Relaxed structures from a DFT study of an O vacancy near the interface of HfO2/SiO2 on Si(001)

They can include metastable forms and reference structures, such as a clean host or a free molecule. Learned potentials proposed many of the starting structures, and made any amorphous part.

A periodic cell (H4Hf33O129Si122), relaxed in r2SCAN:
288
Lattice="10.8885 0 0 0 10.8885 0 1.0762 -0.3654 37.9438" pbc="T T T"
O 2.829 2.684 0.113
Si 4.038 3.8 0.059
O 8.33 8.1 0.168
Si 9.469 9.262 0.245
Si 2.021 7.038 0.348
Si 1.565 1.698 0.393
Si 4.112 9.381 0.388
Si 7.533 1.787 0.549
Si 7.209 6.966 0.483
Si 9.195 3.573 0.584
Si 0.255 8.135 1.513
Si 2.822 0.033 1.584
Si 5.667 2.784 1.561
Si 3.079 5.418 1.616
Si 8.497 0.008 1.7
Si 5.642 8.194 1.718
Si 0.106 2.752 1.837
Si 8.318 5.377 1.774
Si 4.277 1.38 2.916
Si 1.596 4.148 3.01
Si 9.797 6.786 2.969
Si 1.536 9.513 2.975
Si 7.044 9.565 3.025
Si 6.917 4.087 3.107
Si 4.35 6.772 3.071
Si 9.791 1.283 3.178
Si 5.634 0.029 4.342
Si 2.943 2.73 4.335
Si 2.922 8.161 4.345
Si 8.415 8.156 4.344
Si 8.344 2.695 4.404
Si 0.241 5.477 4.393
Si 5.652 5.453 4.495
Si 0.268 10.824 4.472
Si 9.745 4.081 5.73
Si 4.293 9.53 5.719
Si 1.621 1.364 5.756
Si 6.984 1.354 5.755
Si 4.26 4.071 5.771
Si 1.578 6.832 5.754
Si 7.065 6.823 5.771
Si 9.743 9.488 5.774
Si 2.962 0.004 7.127
Si 8.367 -0.012 7.089
Si 0.221 2.719 7.098
Si 5.643 2.721 7.114
Si 8.406 5.438 7.129
Si 2.919 5.459 7.109
Si 0.215 8.147 7.138
Si 5.67 8.182 7.104
Si 4.321 1.367 8.499
Si 9.724 1.353 8.45
Si 1.567 4.104 8.467
Si 7.01 4.074 8.471
Si 4.302 6.802 8.466
Si 9.751 6.796 8.513
Si 1.579 9.519 8.474
Si 7.033 9.536 8.481
Si 5.7 0.015 9.849
Si 11.064 -0.03 9.807
Si 8.355 2.699 9.831
Si 2.96 2.772 9.814
Si 5.658 5.438 9.838
Si 2.959 8.171 9.836
Si 11.104 5.432 9.865
Si 8.374 8.166 9.857
Si 1.567 1.371 11.058
Si 9.689 4.075 11.181
Si 1.591 6.812 11.2
Si 6.995 6.806 11.208
Si 4.359 9.528 11.183
Si 9.713 9.527 11.249
Si 7.034 1.35 11.269
Si 4.324 4.096 11.252
Si 2.971 0.078 12.392
Si 11.067 2.647 12.421
Si 5.684 2.721 12.643
Si 2.972 5.506 12.591
Si 8.345 5.452 12.566
Si 5.685 8.173 12.619
Si 11.116 8.165 12.566
Si 8.336 -0.047 12.682
Si 1.535 4.034 13.701
Si 1.672 9.6 13.74
Si 4.284 1.307 13.922
Si 9.789 1.317 13.919
Si 9.739 6.808 13.925
Si 7.016 4.112 14.023
Si 4.257 6.912 14.04
Si 7.008 9.474 14.145
Si 2.628 2.513 15.062
Si 10.943 5.174 15.066
Si 0.562 0.178 15.159
Si 8.732 2.959 15.186
Si 3.282 8.769 15.219
Si 5.1 10.395 15.232
Si 5.853 5.76 15.307
Si 8.247 7.84 15.457
O 1.573 1.383 15.605
O 9.849 4.075 15.674
O 7.066 6.757 15.761
H 0.845 5.8 16.15
O 3.051 3.331 16.402
O 8.184 2.182 16.518
H 5.377 -0.06 16.633
O 11.202 10.246 16.563
O 5.11 5.413 16.718
O 2.495 8.655 16.689
O 8.913 8.098 16.946
Si 1.287 9.363 17.538
O 6.476 3.556 17.879
Si 7.859 2.722 18.01
Si 2.588 3.385 17.953
O 10.029 5.918 17.987
O 1.066 3.984 18.079
Si 5.312 4.652 18.121
Si 9.787 7.509 18.192
O 11.227 8.247 18.225
O 9.222 3.478 18.503
O 2.674 1.901 18.565
O 3.826 4.212 18.633
Si 10.499 4.502 18.647
O 1.962 10.265 18.701
O 7.441 1.517 18.978
O 5.945 5.574 19.295
Si 2.064 0.769 19.528
O 9.008 7.751 19.626
O 11.451 1.289 19.894
O 6.659 10.089 19.993
O 10.72 4.756 20.219
Si 7.526 0.562 20.266
O 9.123 0.273 20.447
Si 6.381 5.199 20.812
O 2.928 0.599 20.88
Si 10.387 1.049 21.061
O 7.826 4.545 21.089
Si 9.196 8.005 21.222
Hf 5.992 8.817 21.323
O 5.277 4.17 21.446
O 6.375 6.675 21.51
O 10.364 8.97 21.589
O 7.072 1.227 21.658
O 3.248 5.774 21.671
Hf 9.716 4.481 21.831
O 10.027 2.434 21.904
O 4.14 8.249 21.886
O 9.32 6.595 22.079
O 7.855 8.583 22.052
O 2.845 3.159 22.176
Si 3.882 4.382 22.201
O 1.543 7.712 22.16
O 11.04 0.297 22.343
Si 3.008 7.202 22.377
O 5.389 10.294 22.587
Hf 3.142 1.053 22.794
Hf 0.687 9.251 23.13
O 11.286 4.828 23.154
Hf 7.577 6.652 23.333
O 2.579 9.974 23.296
Hf 6.572 0.868 23.547
O 4.896 1.975 23.595
O 1.584 1.83 23.743
O 6.464 5.027 23.827
O 3.833 4.618 23.859
Hf 10.429 1.558 23.964
O 8.402 2.002 24.015
O 8.854 4.882 23.955
O 5.875 7.635 24.04
O 3.341 7.225 24.053
Hf 4.432 9.213 24.135
Hf 1.839 3.844 24.185
Hf 10.422 6.05 24.739
O 11.454 7.846 24.667
O 10.626 10.621 24.742
O 8.72 7.469 24.791
O 6.21 10.167 24.905
Hf 7.498 3.626 25.022
Hf 5.033 5.943 24.99
O 3.708 0.356 25.068
O 10.992 3.086 25.269
O 1.37 5.497 25.475
O 6.575 1.69 25.558
Hf 4.535 2.215 25.737
O 2.71 3.028 25.911
O 5.581 4.031 25.938
Hf 2.148 7.333 26.017
O 3.707 8.788 26.037
O 6.688 6.292 26.331
O 3.751 6.038 26.514
O 8.591 9.789 26.531
O 9.778 6.012 26.612
Hf 6.807 -0.222 26.771
Hf 8.287 7.605 26.787
Hf 10.511 10.437 26.798
O 1.446 0.791 26.858
O 7.985 3.774 26.918
O 1.271 9.136 26.875
Hf 3.012 10.491 26.911
O 9.914 1.469 27.05
Hf 0.93 2.73 27.17
O 4.684 0.904 27.366
O 6.482 8.836 27.566
Hf 6.497 4.932 27.897
O 9.964 7.963 28.022
O 1.935 6.917 28.077
O 7.254 1.152 28.209
O 10.38 3.931 28.21
O 2.232 3.802 28.333
Hf 8.865 2.513 28.392
O 4.897 3.678 28.459
Hf 3.367 5.483 28.498
O 8.013 6.187 28.552
Hf 9.945 5.873 28.754
O 5.212 6.403 28.852
O 2.765 9.735 28.871
O 10.61 10.351 28.882
Hf 0.826 8.531 28.981
Hf 5.592 1.901 29.236
O 0.92 1.882 29.358
O 7.281 3.481 29.422
Hf 5.748 8.344 29.393
O 5.4 10.504 29.678
O 3.722 1.524 29.913
O 11.057 6.956 30.116
Hf 2.351 2.983 30.219
O 9.271 1.9 30.284
O 2.909 5.119 30.389
O 7.36 8.208 30.374
Hf 3.591 10.381 30.528
Hf 10.889 0.509 30.593
O 9.518 4.689 30.74
O 4.386 8.485 30.892
O 0.916 9.382 30.89
O 5.825 2.548 31.285
Hf 7.909 3.268 31.409
O 1.94 0.883 31.613
O 1.037 3.711 31.653
Si 7.694 8.419 31.941
Si 10.558 4.526 31.956
O 3.483 3.399 32.114
O 7.061 4.951 32.096
Hf 11.148 7.887 32.138
O 9.156 7.861 32.202
O 9.867 0.107 32.283
O 2.376 7.233 32.256
O 7.446 9.97 32.301
Hf 2.493 5.204 32.461
O 7.794 1.723 32.629
Si 4.819 2.636 32.583
O 11.214 5.835 32.623
O 3.205 9.864 32.701
O 6.487 7.61 32.769
Si 8.389 0.262 32.919
O 4.252 1.144 32.928
Si 2.741 0.502 33.004
O 4.706 5.965 32.952
Hf 4.035 7.973 32.958
O 9.738 3.61 33.059
Si 6.353 5.959 33.104
O 5.41 3.341 33.937
O 11.177 8.731 33.93
O 1.903 0.795 34.316
O 2.407 5.217 34.418
O 8.225 0.081 34.54
O 7.15 5.853 34.527
Si 9.96 3.456 34.72
O 3.383 7.639 34.813
O 11.48 2.898 35.063
O 9.23 7.484 35.241
O 8.767 2.53 35.254
O 9.618 4.932 35.27
Si 1.917 1.965 35.449
O 3.442 2.569 35.364
Si 2.412 6.471 35.432
Si 10.731 8.151 35.359
Si 5.08 2.843 35.504
Si 8.465 6.074 35.471
Si 7.806 1.254 35.568
O 6.2 1.618 35.593
O 11.794 6.991 35.735
O 10.79 9.238 36.595
O 1.806 1.248 36.899
O 2.86 5.888 36.883
O 8.203 0.76 37.044
O 7.844 5.983 36.972
H 5.838 9.595 37.125
H 10.757 3.636 37.201
O 4.114 7.875 37.848

A periodic cell (H4Hf33O129Si122, charge +2), relaxed in HSE06:
288
Lattice="10.8885 0 0 0 10.8885 0 1.0762 -0.3654 37.9438" pbc="T T T"
O 2.928 2.815 0.195
O 8.318 8.101 0.204
Si 9.479 9.235 0.258
Si 2.003 7.034 0.361
Si 4.11 9.385 0.443
Si 1.643 1.776 0.489
Si 7.192 6.969 0.491
Si 7.54 1.775 0.569
Si 9.176 3.58 0.641
Si 3.968 3.734 1.015
Si 2.845 0.059 1.645
Si 0.25 8.131 1.555
Si 8.502 -0.006 1.711
Si 8.296 5.392 1.816
Si 5.639 8.198 1.76
Si 5.811 2.693 1.865
Si 0.104 2.784 1.891
Si 2.926 5.555 1.93
Si 9.771 6.807 3.019
Si 1.52 9.542 3.016
Si 4.23 1.357 3.08
Si 7.03 9.585 3.062
Si 9.775 1.297 3.206
Si 1.48 4.162 3.2
Si 4.36 6.869 3.218
Si 6.974 4.155 3.269
Si 5.646 0.023 4.445
Si 2.904 8.24 4.439
Si 8.395 8.184 4.391
Si 0.244 -0.044 4.512
Si 8.378 2.717 4.497
Si 2.901 2.757 4.456
Si 0.159 5.532 4.524
Si 5.637 5.496 4.603
Si 1.583 1.37 5.835
Si 6.988 1.382 5.822
Si 9.725 4.103 5.849
Si 1.564 6.875 5.821
Si 7.062 6.863 5.849
Si 9.728 9.508 5.819
Si 4.277 9.566 5.823
Si 4.245 4.099 5.853
Si 8.363 0.008 7.142
Si 2.943 0.039 7.206
Si 0.213 2.74 7.181
Si 5.635 2.744 7.173
Si 2.899 5.493 7.169
Si 8.379 5.467 7.212
Si 5.659 8.208 7.178
Si 11.086 8.181 7.195
Si 9.708 1.373 8.508
Si 1.56 4.132 8.524
Si 6.986 4.099 8.534
Si 4.287 6.825 8.522
Si 1.56 9.544 8.532
Si 7.025 9.567 8.532
Si 4.31 1.4 8.557
Si 9.741 6.826 8.567
Si 5.69 0.042 9.89
Si 11.048 -0.006 9.855
Si 8.338 2.721 9.875
Si 2.954 2.806 9.862
Si 5.637 5.462 9.888
Si 11.093 5.459 9.907
Si 2.943 8.196 9.88
Si 8.363 8.195 9.899
Si 1.559 1.396 11.085
Si 9.677 4.1 11.207
Si 1.579 6.836 11.235
Si 6.983 6.835 11.235
Si 4.35 9.551 11.211
Si 7.02 1.373 11.307
Si 4.31 4.121 11.296
Si 9.699 9.552 11.287
Si 2.966 0.103 12.407
Si 11.053 2.669 12.434
Si 2.959 5.533 12.617
Si 8.335 5.48 12.578
Si 5.676 8.199 12.64
Si 11.104 8.188 12.589
Si 8.321 -0.026 12.709
Si 5.67 2.742 12.67
Si 1.52 4.055 13.705
Si 1.668 9.622 13.744
Si 4.275 1.321 13.938
Si 9.782 1.337 13.926
Si 9.725 6.831 13.935
Si 7.01 4.14 14.021
Si 4.251 6.935 14.049
Si 6.993 9.495 14.162
Si 2.613 2.529 15.055
Si 10.93 5.195 15.065
Si 0.555 0.197 15.158
Si 8.722 2.986 15.171
Si 3.276 8.783 15.214
Si 5.086 10.41 15.243
Si 5.849 5.78 15.304
Si 8.23 7.86 15.46
O 1.558 1.406 15.596
O 9.836 4.097 15.659
O 7.053 6.779 15.758
H 0.834 5.817 16.147
O 3.04 3.356 16.383
O 8.155 2.208 16.489
O 11.198 10.253 16.549
H 5.362 -0.049 16.643
O 5.106 5.41 16.703
O 2.482 8.649 16.672
O 8.901 8.118 16.942
Si 1.279 9.363 17.516
Si 2.572 3.402 17.928
O 6.452 3.55 17.891
Si 7.844 2.731 17.984
O 10.024 5.931 17.962
O 1.051 3.994 18.053
Si 5.293 4.652 18.103
Si 9.782 7.518 18.174
O 11.217 8.258 18.212
O 2.66 1.915 18.527
O 9.202 3.494 18.473
O 3.806 4.224 18.616
Si 10.484 4.51 18.608
O 1.966 10.266 18.668
O 7.455 1.506 18.937
O 5.925 5.58 19.274
Si 2.058 0.774 19.475
O 9.005 7.743 19.611
O 11.446 1.282 19.853
O 6.666 10.074 19.937
Si 7.53 0.545 20.211
O 10.7 4.751 20.183
O 9.122 0.253 20.412
O 2.925 0.608 20.824
Si 6.36 5.187 20.78
Si 10.384 1.033 21.012
O 7.802 4.544 21.075
Si 9.181 7.983 21.203
Hf 5.989 8.791 21.242
O 5.264 4.154 21.414
O 6.344 6.654 21.493
O 7.07 1.206 21.604
O 3.239 5.766 21.648
O 10.331 8.951 21.603
Hf 9.696 4.467 21.779
O 10.02 2.412 21.865
O 4.151 8.236 21.897
O 7.826 8.547 22.013
O 2.823 3.165 22.146
O 9.307 6.575 22.061
O 1.549 7.718 22.118
Si 3.874 4.373 22.166
O 11.045 0.286 22.296
Si 3.003 7.191 22.349
O 5.417 10.25 22.535
Hf 3.11 1.045 22.726
O 11.258 4.817 23.114
Hf 0.691 9.243 23.092
Hf 7.554 6.623 23.293
O 2.587 9.973 23.252
Hf 6.562 0.847 23.475
O 4.87 1.934 23.527
O 1.568 1.832 23.697
O 3.832 4.594 23.827
O 6.45 4.997 23.819
Hf 10.42 1.551 23.894
O 8.836 4.861 23.926
O 8.39 1.983 23.981
O 3.324 7.202 24.024
O 5.864 7.59 24.045
Hf 1.827 3.843 24.122
Hf 4.437 9.18 24.072
O 11.443 7.836 24.627
Hf 10.408 6.037 24.682
O 10.633 10.628 24.709
O 8.705 7.432 24.759
O 6.205 10.148 24.852
O 3.696 0.344 25.046
Hf 7.488 3.605 24.986
Hf 5.025 5.914 24.973
O 10.98 3.078 25.218
O 1.355 5.488 25.421
O 6.547 1.675 25.492
Hf 4.514 2.204 25.641
O 2.688 3.021 25.857
O 5.569 4.008 25.941
Hf 2.134 7.324 25.962
O 3.687 8.778 25.982
O 6.684 6.268 26.328
O 3.731 6.034 26.489
O 8.609 9.76 26.481
O 9.778 5.993 26.576
Hf 6.834 -0.256 26.691
Hf 8.292 7.571 26.745
Hf 10.522 10.432 26.745
O 1.263 9.133 26.836
O 1.443 0.79 26.865
O 7.972 3.748 26.89
Hf 3.011 10.481 26.854
O 9.929 1.46 27.017
Hf 0.919 2.731 27.078
O 4.651 0.938 27.325
O 6.497 8.832 27.536
Hf 6.498 4.919 27.884
O 1.898 6.893 28.03
O 9.976 7.933 27.985
O 7.244 1.123 28.142
O 10.38 3.9 28.191
Hf 8.852 2.497 28.324
O 2.216 3.79 28.293
O 4.882 3.692 28.495
Hf 3.36 5.484 28.451
O 8.036 6.154 28.536
Hf 9.971 5.872 28.691
O 5.199 6.408 28.825
O 2.763 9.688 28.814
Hf 0.835 8.52 28.934
O 10.6 10.321 28.866
Hf 5.555 1.843 29.108
O 0.94 1.841 29.438
O 7.296 3.459 29.387
Hf 5.749 8.348 29.356
O 5.342 10.471 29.612
O 3.719 1.496 29.932
O 11.051 6.977 30.102
O 9.253 1.843 30.233
Hf 2.362 3 30.158
O 2.857 5.155 30.35
O 7.362 8.249 30.351
Hf 3.539 10.334 30.484
Hf 10.87 0.478 30.555
O 9.568 4.614 30.78
O 4.385 8.475 30.881
O 1.008 9.393 30.869
O 5.89 2.383 31.177
Hf 7.981 3.223 31.334
O 2.067 0.837 31.72
O 1.106 3.692 31.683
Si 7.726 8.431 31.907
O 3.548 3.417 31.971
Si 10.617 4.489 31.986
O 7.061 4.872 32.06
Hf 11.182 7.885 32.103
O 9.194 7.894 32.163
O 9.896 0.1 32.292
O 2.426 7.262 32.285
O 7.466 9.968 32.324
Si 4.902 2.728 32.363
Hf 2.52 5.239 32.417
O 7.84 1.728 32.637
O 11.268 5.833 32.592
O 6.543 7.579 32.731
O 3.499 9.947 32.78
Si 8.422 0.259 32.92
O 4.769 5.949 32.922
Hf 4.135 7.947 32.949
Si 2.802 0.466 33.098
O 9.827 3.592 33.115
Si 6.421 5.927 33.067
O 4.309 1.357 33.311
O 5.478 3.354 33.757
O 11.222 8.702 33.923
O 1.98 0.725 34.428
O 2.478 5.201 34.393
O 7.235 5.833 34.48
O 8.238 0.082 34.553
Si 4.88 2.218 34.75
Si 9.976 3.434 34.761
O 3.49 7.605 34.81
O 11.483 2.832 35.138
O 9.309 7.441 35.25
O 8.752 2.524 35.27
O 9.648 4.896 35.337
O 3.465 2.56 35.422
Si 2.507 6.446 35.422
Si 10.804 8.118 35.357
O 6.129 1.552 35.487
Si 1.916 1.934 35.52
Si 8.505 6.06 35.48
Si 7.789 1.255 35.551
O 11.897 6.986 35.73
O 10.831 9.193 36.61
O 2.939 5.874 36.895
O 1.905 1.288 36.993
O 7.844 6.006 36.967
O 8.03 0.854 37.081
H 10.707 3.631 37.246
H 5.808 9.585 37.16
O 4.103 7.877 37.94

A periodic cell (H4Hf33O129Si122, charge +1, net moment 1 μB), relaxed in HSE06:
288
Lattice="10.8885 0 0 0 10.8885 0 1.0762 -0.3654 37.9438" pbc="T T T"
O 2.918 2.795 0.133
O 8.321 8.103 0.194
Si 9.472 9.248 0.274
Si 2.019 7.032 0.396
Si 1.667 1.795 0.482
Si 7.194 6.973 0.501
Si 4.103 9.388 0.456
Si 7.481 1.805 0.62
Si 4.093 3.879 0.564
Si 9.165 3.568 0.652
Si 0.247 8.133 1.559
Si 8.482 0.008 1.712
Si 2.846 0.068 1.653
Si 5.699 2.739 1.829
Si 8.293 5.388 1.819
Si 2.991 5.485 1.844
Si 5.635 8.193 1.766
Si 0.114 2.784 1.885
Si 9.776 6.795 3.018
Si 1.525 9.539 3.013
Si 4.263 1.347 3.074
Si 7.036 9.572 3.066
Si 9.783 1.294 3.196
Si 6.951 4.125 3.237
Si 1.526 4.171 3.153
Si 4.345 6.832 3.186
Si 5.638 0.001 4.438
Si 2.916 2.744 4.426
Si 2.909 8.216 4.42
Si 8.401 8.169 4.389
Si 8.371 2.708 4.474
Si 0.182 5.505 4.495
Si 0.249 10.84 4.507
Si 5.641 5.483 4.582
Si 1.594 1.371 5.818
Si 6.987 1.367 5.804
Si 4.247 4.088 5.835
Si 9.729 4.093 5.824
Si 7.059 6.848 5.838
Si 1.564 6.86 5.805
Si 4.282 9.541 5.813
Si 9.732 9.502 5.812
Si 8.364 0.001 7.132
Si 2.946 0.026 7.188
Si 0.214 2.73 7.165
Si 5.637 2.733 7.156
Si 2.904 5.482 7.154
Si 8.384 5.454 7.194
Si 5.66 8.19 7.173
Si 11.09 8.169 7.183
Si 4.313 1.388 8.541
Si 9.713 1.363 8.497
Si 1.562 4.122 8.511
Si 6.99 4.086 8.519
Si 4.289 6.809 8.515
Si 1.565 9.534 8.519
Si 7.027 9.555 8.521
Si 9.743 6.815 8.553
Si 11.052 -0.017 9.845
Si 2.956 2.794 9.85
Si 5.692 0.032 9.88
Si 8.341 2.711 9.864
Si 5.641 5.447 9.878
Si 11.097 5.449 9.896
Si 2.947 8.186 9.87
Si 8.366 8.184 9.888
Si 1.562 1.386 11.077
Si 9.681 4.09 11.198
Si 1.581 6.827 11.227
Si 6.984 6.824 11.225
Si 4.352 9.541 11.204
Si 7.023 1.364 11.297
Si 4.313 4.109 11.287
Si 9.702 9.542 11.277
Si 2.967 0.093 12.402
Si 11.057 2.66 12.428
Si 2.962 5.522 12.608
Si 8.338 5.471 12.569
Si 5.678 8.188 12.632
Si 11.106 8.179 12.582
Si 8.325 -0.035 12.7
Si 5.673 2.732 12.663
Si 1.524 4.045 13.701
Si 1.669 9.613 13.742
Si 4.277 1.313 13.932
Si 9.784 1.329 13.921
Si 9.726 6.821 13.929
Si 7.013 4.132 14.014
Si 4.253 6.925 14.043
Si 6.997 9.485 14.153
Si 2.616 2.519 15.051
Si 10.931 5.185 15.059
Si 0.559 0.192 15.153
Si 8.725 2.98 15.167
Si 3.279 8.775 15.21
Si 5.09 10.4 15.236
Si 5.854 5.772 15.298
Si 8.232 7.852 15.453
O 1.562 1.399 15.601
O 9.838 4.09 15.665
O 7.055 6.771 15.765
H 0.83 5.807 16.145
O 3.044 3.343 16.387
O 8.158 2.208 16.492
H 5.364 -0.063 16.638
O 11.201 10.252 16.553
O 5.115 5.399 16.703
O 2.489 8.649 16.677
O 8.903 8.11 16.942
Si 1.284 9.362 17.514
Si 2.576 3.396 17.928
O 6.457 3.543 17.911
Si 7.85 2.727 17.985
O 10.028 5.929 17.975
O 1.056 3.99 18.062
Si 5.297 4.648 18.105
Si 9.785 7.518 18.172
O 11.221 8.257 18.214
O 2.661 1.913 18.541
O 9.207 3.491 18.482
O 3.81 4.219 18.618
Si 10.489 4.506 18.613
O 1.965 10.262 18.677
O 7.467 1.501 18.942
O 5.923 5.579 19.28
Si 2.057 0.77 19.482
O 9.011 7.747 19.614
O 11.444 1.277 19.864
O 6.666 10.076 19.948
Si 7.532 0.547 20.22
O 10.703 4.745 20.19
O 9.121 0.251 20.433
O 2.921 0.606 20.836
Si 6.359 5.188 20.785
Si 10.385 1.032 21.025
O 7.802 4.546 21.084
Si 9.184 7.984 21.205
Hf 5.99 8.792 21.251
O 5.263 4.157 21.423
O 6.345 6.655 21.498
O 7.066 1.211 21.611
O 10.332 8.951 21.614
O 3.238 5.769 21.656
Hf 9.699 4.467 21.786
O 10.021 2.413 21.877
O 4.15 8.238 21.9
O 7.829 8.546 22.017
O 9.308 6.575 22.064
O 1.55 7.719 22.127
O 2.824 3.167 22.156
Si 3.873 4.376 22.175
O 11.045 0.287 22.31
Si 3.004 7.194 22.356
O 5.42 10.25 22.544
Hf 3.11 1.047 22.737
O 11.258 4.817 23.125
Hf 0.69 9.244 23.104
Hf 7.557 6.624 23.299
O 2.587 9.974 23.262
Hf 6.563 0.85 23.484
O 4.871 1.937 23.535
O 1.569 1.834 23.706
O 3.832 4.599 23.835
O 6.451 5.001 23.824
Hf 10.421 1.553 23.91
O 8.836 4.864 23.935
O 8.391 1.985 23.989
O 3.327 7.206 24.031
O 5.866 7.595 24.049
Hf 1.827 3.845 24.136
Hf 4.438 9.184 24.082
O 11.443 7.837 24.636
Hf 10.407 6.039 24.695
O 10.631 10.629 24.721
O 8.705 7.435 24.766
O 6.205 10.153 24.862
Hf 7.487 3.608 24.996
Hf 5.027 5.918 24.981
O 3.696 0.346 25.051
O 10.982 3.079 25.231
O 1.356 5.491 25.43
O 6.548 1.679 25.499
Hf 4.515 2.205 25.654
O 2.69 3.022 25.867
O 5.569 4.011 25.943
Hf 2.135 7.326 25.974
O 3.688 8.782 25.989
O 6.685 6.271 26.334
O 3.733 6.038 26.494
O 8.605 9.765 26.491
O 9.779 5.998 26.587
Hf 6.829 -0.251 26.705
Hf 8.292 7.575 26.756
O 1.264 9.136 26.843
Hf 10.519 10.434 26.762
O 1.443 0.791 26.868
O 7.973 3.754 26.897
Hf 3.009 10.482 26.865
O 9.928 1.463 27.028
Hf 0.921 2.732 27.098
O 4.656 0.936 27.33
O 6.492 8.836 27.543
Hf 6.501 4.923 27.895
O 1.905 6.902 28.037
O 9.976 7.942 27.991
O 7.246 1.13 28.151
O 10.381 3.908 28.196
Hf 8.854 2.503 28.34
O 2.221 3.795 28.298
O 4.887 3.695 28.497
Hf 3.363 5.489 28.463
O 8.035 6.165 28.542
Hf 9.97 5.876 28.71
O 5.204 6.411 28.831
O 2.763 9.696 28.82
Hf 0.836 8.524 28.947
O 10.603 10.328 28.876
Hf 5.559 1.85 29.127
O 0.941 1.85 29.43
O 7.3 3.467 29.396
Hf 5.746 8.355 29.368
O 5.346 10.482 29.621
O 3.717 1.505 29.93
O 11.056 6.981 30.104
O 9.262 1.855 30.241
Hf 2.36 3.008 30.17
O 2.855 5.159 30.353
O 7.362 8.262 30.356
Hf 3.54 10.342 30.494
Hf 10.878 0.487 30.57
O 9.57 4.633 30.772
O 4.379 8.482 30.879
O 1.008 9.4 30.877
O 5.884 2.398 31.185
Hf 7.982 3.235 31.355
O 2.064 0.852 31.714
O 1.099 3.7 31.687
Si 7.727 8.435 31.915
O 3.546 3.427 31.974
Si 10.612 4.501 31.988
O 7.054 4.884 32.059
Hf 11.183 7.897 32.126
O 9.194 7.893 32.156
O 9.894 0.11 32.294
O 2.424 7.27 32.287
O 7.472 9.971 32.335
Si 4.895 2.732 32.38
Hf 2.52 5.247 32.437
O 7.834 1.727 32.627
O 11.267 5.842 32.595
O 6.538 7.587 32.73
O 3.491 9.961 32.766
Si 8.422 0.265 32.936
O 4.764 5.961 32.923
Hf 4.129 7.957 32.966
Si 2.799 0.482 33.1
O 9.804 3.603 33.102
Si 6.416 5.935 33.075
O 4.303 1.366 33.311
O 5.471 3.365 33.767
O 11.206 8.727 33.925
O 1.964 0.727 34.42
O 2.478 5.222 34.398
O 7.232 5.843 34.479
O 8.24 0.097 34.562
Si 4.87 2.238 34.777
Si 9.959 3.44 34.763
O 3.48 7.62 34.809
O 11.465 2.829 35.118
O 8.725 2.539 35.249
O 9.298 7.456 35.232
O 9.645 4.911 35.318
O 3.434 2.575 35.395
Si 2.497 6.462 35.443
Si 10.789 8.138 35.366
O 6.117 1.536 35.475
Si 1.896 1.93 35.529
Si 8.501 6.073 35.487
Si 7.781 1.264 35.574
O 11.879 6.997 35.703
O 10.823 9.204 36.615
O 2.915 5.899 36.906
O 1.888 1.278 36.99
O 7.85 6.021 36.966
O 8.031 0.875 37.095
H 10.687 3.612 37.247
H 5.815 9.586 37.176
O 4.095 7.89 37.929
